Relaxed structures: P-4m2 Ga2AsP(100) [zincblende (110)] on I-42d CuInS2(110)

2 cells of Ga2AsP(100) on 1 of CuInS2(110), with [01-1] along [1-11]; the film is strained by −0.2% and −0.6% in the plane and +0.3% along its normal. The learned potential PET-MAD placed the film on the substrate, for up to three pairs of terminations. DFT then relaxed up to 6 Å on each side of the interface, with the rest of the substrate held and the rest of the film rigid, and the same atoms of each slab alone.

The interface (12 As, 12 Cu, 24 Ga, 12 In, 12 P and 24 S atoms), relaxed in r2SCAN+rVV10:
96
Lattice="6.7768 0 0 -2.3177 6.3681 0 0 0 60.48" pbc="T T F"
S 1.046 3.769 7.577
S 5.702 0.843 7.701
In 1.35 5.997 8.309
Cu -0.854 2.984 8.377
Cu 2.058 3.312 9.559
S 4.342 3.916 9.646
In 0.067 0.03 9.726
S 2.329 0.976 9.866
S 1.138 4.064 11.552
In 5.593 3.179 11.661
Cu 1.089 6.367 11.661
S 5.591 0.704 11.786
S 2.187 0.704 13.498
Cu 0 0 13.611
In 2.23 3.184 13.611
S 4.546 4.072 13.723
S 5.705 0.888 15.441
In 3.388 0 15.554
Cu -1.159 3.184 15.554
S 1.028 3.888 15.667
S 4.416 3.888 17.385
In 0 0 17.498
Cu 2.23 3.184 17.498
S 2.316 0.888 17.61
S 1.157 4.072 19.328
Cu 3.388 0 19.441
In -1.159 3.184 19.441
S 5.575 0.704 19.554
S 2.187 0.704 21.272
Cu 0 0 21.385
In 2.23 3.184 21.385
S 4.546 4.072 21.497
S 5.705 0.888 23.215
In 3.388 0 23.328
Cu -1.159 3.184 23.328
S 1.028 3.888 23.441
S 4.406 3.887 25.151
In 0.006 0.002 25.265
Cu 2.223 3.169 25.27
S 2.323 0.88 25.394
S 1.157 4.076 27.089
In -1.145 3.163 27.173
Cu 3.378 0.006 27.254
S 5.577 0.697 27.321
S 2.192 0.717 29.081
In 2.106 3.193 29.215
S 4.465 4.144 29.186
Cu -0.044 0.133 29.267
P 5.519 0.897 30.988
Ga 3.295 0.167 31.058
Ga 5.474 3.22 31.135
P 0.866 4.164 31.17
Ga 6.491 0.226 33.01
As 2.034 0.954 32.997
As 4.263 4.164 33.017
Ga 1.983 3.366 33.096
Ga 3.205 0.154 34.976
P 5.426 0.963 34.995
Ga 5.43 3.326 34.984
P 0.868 4.156 35.014
Ga 6.516 0.194 36.95
Ga 1.968 3.378 36.95
As 2.034 0.963 36.951
As 4.263 4.147 36.951
Ga 3.211 0.161 38.913
P 5.431 0.974 38.912
Ga 5.441 3.345 38.913
P 0.883 4.158 38.912
Ga 6.516 0.194 40.874
As 2.034 0.963 40.875
Ga 1.968 3.378 40.874
As 4.263 4.147 40.875
Ga 3.211 0.161 42.836
P 5.431 0.974 42.835
Ga 5.441 3.345 42.836
P 0.883 4.158 42.835
Ga 6.516 0.194 44.797
As 2.034 0.963 44.799
Ga 1.968 3.378 44.797
As 4.263 4.147 44.799
Ga 3.211 0.161 46.76
P 5.431 0.974 46.759
Ga 5.441 3.345 46.76
P 0.883 4.158 46.759
Ga 6.543 0.195 48.69
As 2.071 0.954 48.75
Ga 1.996 3.379 48.69
As 4.3 4.138 48.75
P 5.432 0.971 50.645
P 0.885 4.155 50.645
Ga 3.209 0.156 50.791
Ga 5.439 3.34 50.791
Ga 2.322 3.145 52.182
Ga -2.225 6.329 52.182
As 2.181 0.871 52.92
As 4.411 4.055 52.92

The strained slab of P-4m2 Ga2AsP(100) [zincblende (110)] alone (12 As, 24 Ga and 12 P atoms), relaxed in r2SCAN+rVV10:
48
Lattice="6.7768 0 0 -2.3177 6.3681 0 0 0 35.84" pbc="T T F"
P 5.558 0.864 6.915
P 1.011 4.048 6.915
Ga -1.041 3.111 7.46
Ga 1.188 6.296 7.46
Ga 6.508 0.203 8.989
As 2.026 0.967 9.034
Ga 1.96 3.386 8.99
As 4.256 4.151 9.034
Ga 3.209 0.141 11.007
P 5.433 0.954 10.993
Ga 5.438 3.325 11.008
P 0.887 4.138 10.993
Ga 6.511 0.194 12.955
As 2.029 0.963 12.956
Ga 1.964 3.378 12.955
As 4.259 4.147 12.956
Ga 3.207 0.161 14.918
P 5.426 0.974 14.917
Ga 5.436 3.345 14.918
P 0.879 4.158 14.917
Ga 6.511 0.194 16.879
As 2.029 0.963 16.88
Ga 1.964 3.378 16.879
As 4.259 4.147 16.88
Ga 3.207 0.161 18.842
P 5.426 0.974 18.841
Ga 5.436 3.345 18.842
P 0.879 4.158 18.841
Ga 6.511 0.194 20.803
As 2.029 0.963 20.804
Ga 1.964 3.378 20.803
As 4.259 4.147 20.804
Ga 3.207 0.161 22.765
P 5.426 0.974 22.765
Ga 5.436 3.345 22.765
P 0.879 4.158 22.765
Ga 6.539 0.195 24.696
Ga 1.992 3.379 24.696
As 2.067 0.954 24.755
As 4.296 4.138 24.755
P 5.428 0.971 26.65
P 0.88 4.155 26.65
Ga 3.205 0.156 26.796
Ga 5.435 3.34 26.796
Ga 2.318 3.145 28.187
Ga -2.229 6.329 28.187
As 2.177 0.871 28.925
As 4.406 4.055 28.925

The interface (12 As, 12 Cu, 24 Ga, 12 In, 12 P and 24 S atoms), relaxed in r2SCAN+rVV10:
96
Lattice="6.7768 0 0 -2.3177 6.3681 0 0 0 60.48" pbc="T T F"
S 1.046 3.769 7.604
S 5.702 0.843 7.728
In 1.35 5.997 8.337
Cu -0.854 2.984 8.405
Cu 2.058 3.312 9.587
S 4.342 3.916 9.674
In 0.067 0.03 9.754
S 2.329 0.976 9.894
S 1.138 4.064 11.579
In 5.593 3.179 11.688
Cu 1.089 6.367 11.688
S 5.591 0.704 11.813
S 2.187 0.704 13.525
Cu 0 0 13.638
In 2.23 3.184 13.638
S 4.546 4.072 13.751
S 5.705 0.888 15.469
In 3.388 0 15.581
Cu -1.159 3.184 15.581
S 1.028 3.888 15.694
S 4.416 3.888 17.412
In 0 0 17.525
Cu 2.23 3.184 17.525
S 2.316 0.888 17.638
S 1.157 4.072 19.356
Cu 3.388 0 19.469
In -1.159 3.184 19.469
S 5.575 0.704 19.581
S 2.187 0.704 21.299
Cu 0 0 21.412
In 2.23 3.184 21.412
S 4.546 4.072 21.525
S 5.705 0.888 23.243
In 3.388 0 23.356
Cu -1.159 3.184 23.356
S 1.028 3.888 23.468
S 4.42 3.887 25.195
In 0.017 0.002 25.282
Cu 2.239 3.168 25.282
S 2.332 0.881 25.43
S 1.164 4.093 27.088
In -1.13 3.171 27.229
Cu 3.382 0.018 27.306
S 5.584 0.703 27.327
Cu 0.037 0.099 29.175
S 2.233 0.738 29.153
In 2.129 3.214 29.196
S 4.49 4.148 29.254
As 5.566 0.9 31.01
Ga 3.267 0.242 31.202
As 0.899 4.185 31.234
Ga 5.442 3.268 31.281
Ga 6.608 0.185 33.064
P 2.071 0.975 33.114
P 4.299 4.176 33.132
Ga 2.102 3.328 33.158
Ga 3.174 0.222 35.077
As 5.474 0.974 35.069
Ga 5.399 3.393 35.085
As 0.914 4.17 35.093
Ga 6.631 0.157 37.042
P 2.079 0.977 37.041
Ga 2.084 3.341 37.042
P 4.308 4.161 37.041
Ga 3.183 0.224 39.003
As 5.475 0.989 39.004
Ga 5.413 3.408 39.003
As 0.928 4.173 39.004
Ga 6.631 0.157 40.965
P 2.079 0.977 40.964
Ga 2.084 3.341 40.965
P 4.308 4.161 40.964
Ga 3.183 0.224 42.927
As 5.475 0.989 42.928
Ga 5.413 3.408 42.927
As 0.928 4.173 42.928
Ga 6.631 0.157 44.889
P 2.079 0.977 44.888
Ga 2.084 3.341 44.889
P 4.308 4.161 44.888
Ga 3.183 0.224 46.85
As 5.475 0.989 46.851
Ga 5.413 3.408 46.85
As 0.928 4.173 46.851
Ga 6.651 0.161 48.8
P 2.101 0.976 48.814
Ga 2.104 3.345 48.8
P 4.33 4.16 48.814
Ga 3.174 0.224 50.817
As 5.47 0.99 50.773
Ga 5.404 3.408 50.817
As 0.923 4.174 50.773
Ga 2.407 3.139 52.346
Ga -2.14 6.323 52.346
P 2.229 0.89 52.891
P 4.458 4.074 52.891

The strained slab of P-4m2 Ga2AsP(100) [zincblende (110)] alone (12 As, 24 Ga and 12 P atoms), relaxed in r2SCAN+rVV10:
48
Lattice="6.7768 0 0 -2.3177 6.3681 0 0 0 35.84" pbc="T T F"
As 5.613 0.878 6.916
As 1.066 4.062 6.915
Ga -1.024 3.153 7.652
Ga 1.206 6.337 7.652
Ga 6.638 0.164 9.044
Ga 2.09 3.348 9.044
P 2.084 0.978 9.186
P 4.314 4.163 9.186
Ga 3.192 0.207 11.142
As 5.497 0.965 11.085
Ga 5.422 3.391 11.142
As 0.951 4.149 11.085
Ga 6.632 0.161 13.075
P 2.079 0.981 13.075
Ga 2.085 3.345 13.075
P 4.309 4.165 13.075
Ga 3.184 0.229 15.037
As 5.476 0.993 15.038
Ga 5.413 3.413 15.037
As 0.929 4.177 15.038
Ga 6.632 0.161 16.999
P 2.079 0.981 16.998
Ga 2.085 3.345 16.999
P 4.309 4.165 16.998
Ga 3.184 0.229 18.96
As 5.476 0.993 18.961
Ga 5.413 3.413 18.96
As 0.929 4.177 18.961
Ga 6.632 0.161 20.923
P 2.079 0.981 20.922
Ga 2.085 3.345 20.923
P 4.309 4.165 20.922
Ga 3.184 0.229 22.884
As 5.476 0.993 22.885
Ga 5.413 3.413 22.884
As 0.929 4.177 22.885
Ga 6.652 0.166 24.834
P 2.101 0.981 24.847
Ga 2.104 3.35 24.834
P 4.331 4.165 24.847
As 5.471 0.994 26.807
As 0.924 4.178 26.807
Ga 3.175 0.229 26.851
Ga 5.404 3.413 26.851
Ga 2.408 3.143 28.38
Ga -2.14 6.327 28.38
P 2.229 0.895 28.925
P 4.459 4.079 28.925
